Relaxed surfaces of KNiCuF6 (P4/nmm)

Miller indices refer to the conventional cell with roughly a = 5.5 Å, c = 7.8 Å. A slab's termination, or an adsorbate's site, needn't be the most stable one. Unless it was free, the lattice is the bulk crystal's, which may come from another functional.

A (101) slab (6 Cu, 36 F, 6 K and 6 Ni atoms), relaxed in r2SCAN+U with the first 20 atoms held:
54
Lattice="5.4845 0 0 0 9.5248 0 0 0 28.9093" pbc="T T F"
Ni 4.113 2.334 12.161
Ni 1.371 7.242 12.264
K 1.371 3.998 13.334
F 4.113 4.014 13.344
F 2.767 6.319 13.321
F 5.46 6.319 13.321
F 0.024 1.65 13.386
F 2.718 1.65 13.386
F 1.371 8.797 13.359
Cu 1.371 0.777 14.419
Cu 4.113 5.641 14.49
F 2.767 4.768 15.523
F 5.46 4.768 15.523
F 0.024 0.099 15.589
F 2.718 0.099 15.589
F 1.371 2.404 15.565
K 4.113 2.419 15.576
F 4.113 7.146 15.55
Ni 4.113 8.7 16.645
Ni 1.371 4.084 16.748
K 1.371 7.44 8.453
F 1.371 2.756 8.602
F 4.113 7.639 8.753
F 0.07 5.105 8.912
F 2.672 5.105 8.912
F 0.033 0.324 9.292
F 2.709 0.324 9.292
Cu 1.371 4.194 9.764
Ni 1.371 1.48 10.033
Cu 4.113 8.866 10.11
F 0.102 2.932 10.895
F 2.64 2.932 10.895
K 4.113 5.637 10.942
F 0.012 7.867 10.998
F 2.73 7.867 10.998
F 1.371 5.469 11.193
F 4.113 0.578 11.482
F 1.371 5.839 17.428
F 4.113 0.949 17.717
F 2.755 8.075 17.912
F 5.472 8.075 17.912
K 1.371 0.78 17.968
F 2.844 3.486 18.014
F 5.383 3.486 18.014
Cu 1.371 7.076 18.799
Ni 4.113 4.937 18.877
Cu 4.113 2.224 19.145
F 2.775 6.094 19.618
F 5.452 6.094 19.618
F 2.813 1.312 19.998
F 5.414 1.312 19.998
F 1.371 8.303 20.157
F 4.113 3.662 20.307
K 4.113 8.502 20.457

A (111) slab (6 Cu, 36 F, 6 K and 6 Ni atoms, net moment 2 μB), relaxed in r2SCAN+U with the first 18 atoms held:
54
Lattice="7.7562 0 0 3.8781 8.6995 0 0 0 25.1403" pbc="T T F"
F 3.878 4.361 11.251
F 7.756 4.394 11.268
F 3.878 1.837 12.122
F 5.852 6.069 12.102
F 9.661 6.069 12.102
F 7.756 1.806 12.184
Ni 3.878 6.2 12.167
Cu 7.756 6.176 12.155
K 1.939 3.513 12.996
K 5.817 3.513 12.996
F 7.756 7.823 12.976
F 3.878 7.902 13.015
Ni 3.878 0.826 13.824
Cu 7.756 0.85 13.836
F 7.756 5.22 13.807
F 1.905 0.957 13.889
F 5.852 0.957 13.889
F 3.878 5.189 13.869
F 3.878 6.641 7.68
F 7.756 6.491 7.776
F 5.721 8.078 8.626
F 9.791 8.078 8.626
Cu 3.878 8.046 8.724
F 7.756 3.429 8.769
F 3.878 3.493 8.75
Ni 7.756 7.989 8.806
K 5.814 5.193 8.95
K 9.698 5.193 8.95
F 3.878 0.969 9.572
F 7.756 0.809 9.732
Cu 3.878 2.645 10.367
Ni 7.756 2.61 10.393
F 3.878 6.835 10.392
F 7.756 6.929 10.433
F 1.956 2.711 10.463
F 5.801 2.711 10.463
F 7.756 2.532 14.73
F 3.878 2.549 14.775
Ni 3.878 6.899 14.941
F 5.876 6.919 14.906
F 9.636 6.919 14.906
Cu 7.756 6.883 14.967
F 7.756 0.024 15.608
F 7.756 8.667 15.623
F 1.979 4.064 15.704
F 5.777 4.064 15.704
Cu 3.878 4.122 15.819
Ni 7.756 4.086 15.913
F 3.878 5.821 16.552
F 7.756 5.889 16.563
K 1.935 1.448 16.732
K 5.821 1.448 16.732
F 3.878 3.097 17.347
F 7.756 2.934 17.405

A (110) slab (6 Cu, 36 F, 6 K and 6 Ni atoms, net moment 1.7 μB), relaxed in r2SCAN+U with the first 18 atoms held:
54
Lattice="7.7562 0 0 0 7.7873 0 0 0 25.2898" pbc="T T F"
K 1.939 0 11.693
K 5.817 0 11.693
F 0 1.89 11.658
F 3.878 1.89 11.727
F 0 5.897 11.727
F 3.878 5.897 11.658
F 3.878 0.019 13.632
F 1.974 1.89 13.632
F 5.783 1.89 13.632
Ni 0 2.036 13.632
Cu 3.878 2.009 13.632
F 3.878 3.85 13.632
F 0 3.938 13.632
Cu 0 5.778 13.632
Ni 3.878 5.751 13.632
F 1.905 5.897 13.632
F 5.852 5.897 13.632
F 0 7.769 13.632
K 1.939 0 7.689
K 5.817 0 7.689
F 0 1.79 7.91
F 3.878 1.77 7.906
F 0 6.018 7.906
F 3.878 5.997 7.91
Cu 0 1.987 9.739
Ni 3.878 2.039 9.73
Ni 0 5.749 9.73
Cu 3.878 5.8 9.739
F 0 0.01 9.83
F 1.906 1.885 9.769
F 5.85 1.885 9.769
F 0 3.859 9.753
F 3.878 3.928 9.753
F 1.972 5.903 9.769
F 5.784 5.903 9.769
F 3.878 7.777 9.83
F 3.878 1.9 15.548
F 0 5.887 15.548
K 1.939 0 15.634
K 5.817 0 15.634
F 0 1.911 15.567
F 3.878 5.876 15.567
Cu 0 1.992 17.511
Ni 3.878 2.02 17.487
Ni 0 5.768 17.487
Cu 3.878 5.795 17.511
F 0 0.031 17.572
F 3.878 7.756 17.572
F 1.903 1.921 17.665
F 5.854 1.921 17.665
F 1.976 5.866 17.665
F 5.781 5.866 17.665
F 0 3.846 17.838
F 3.878 3.941 17.838

A (211) slab (10 Cu, 60 F, 10 K and 10 Ni atoms, net moment 8 μB), relaxed in r2SCAN+U with the first 34 atoms held:
90
Lattice="9.5248 0 0 -3.2087 10.5121 0 0 0 27.2036" pbc="T T F"
F 8.72 2.63 11.842
K 2.369 7.876 11.847
F 7.095 7.898 11.834
F 6.268 10.503 11.82
F -1.559 5.191 11.854
F 3.11 5.272 11.861
F 1.599 10.472 11.896
Ni -0.875 6.964 12.405
Ni 0.875 1.62 12.459
F 2.43 0.686 13.03
K 7.156 0.708 13.017
F 6.415 3.312 13.003
F 1.559 3.393 13.01
F 0.805 5.955 13.023
F 0.048 8.594 13.044
F 4.717 8.624 12.969
Cu 2.432 4.977 13.62
Cu 0.726 10.294 13.583
F -0.048 1.447 14.201
F 4.808 1.365 14.193
K -0.79 4.051 14.187
F 3.937 4.073 14.173
F -1.559 6.647 14.235
F 3.11 6.677 14.159
F 2.353 9.316 14.181
Ni 5.492 3.139 14.745
Ni 4.033 8.307 14.798
F 1.559 4.799 15.308
F 0.048 9.999 15.342
F 4.717 10.08 15.35
F 7.172 2.129 15.362
F 6.415 4.768 15.384
K 0.79 7.395 15.356
F 5.588 7.373 15.37
F 0.701 5.892 7.935
F -0.522 8.133 8.004
K 4.549 8.233 8.118
F 1.219 2.674 8.206
F 6.538 0.071 8.383
F 4.713 5.74 8.443
F 2.151 0.309 8.677
Cu 0.988 7.419 8.689
Cu 2.658 2.067 9.026
K 8.74 1.313 9.203
F 4.294 1.495 9.436
F 3.119 3.795 9.415
F 2.467 6.739 9.465
F 1.226 9.103 9.476
F 7.907 3.761 9.597
Ni -0.963 9.122 9.644
F 6.593 9.073 9.632
Ni 5.637 0.231 10.04
Ni 4.074 5.418 10.115
K 0.708 4.492 10.356
F -0.291 7.452 10.578
F 6.55 1.816 10.716
F 1.518 1.894 10.702
F 4.78 7.192 10.668
F 3.998 9.658 10.669
F 5.519 4.406 10.77
Cu 7.116 3.576 11.24
Cu 5.595 8.798 11.312
Cu 7.088 6.473 15.891
Cu 8.776 1.182 15.964
F 0.847 0.353 16.434
F -0.183 2.943 16.487
F 4.848 2.865 16.501
F -0.84 5.613 16.535
F -1.622 8.079 16.536
F 3.449 7.819 16.626
K 5.659 0.267 16.848
Ni -0.916 9.853 17.088
Ni 0.729 4.528 17.163
F 7.984 0.998 17.607
Ni 4.121 6.149 17.559
F 6.09 6.198 17.572
F 1.932 6.168 17.728
F 0.691 8.532 17.739
F 3.247 0.963 17.788
F 2.073 3.264 17.768
K 7.152 3.446 18.001
Cu 3.708 2.692 18.177
F 4.215 4.45 18.527
Cu 2.17 7.852 18.515
F -0.171 4.688 18.821
F -1.555 9.531 18.761
F 5.148 2.085 18.998
K -1.391 7.038 19.086
F 3.68 7.138 19.2
F 2.457 9.379 19.269
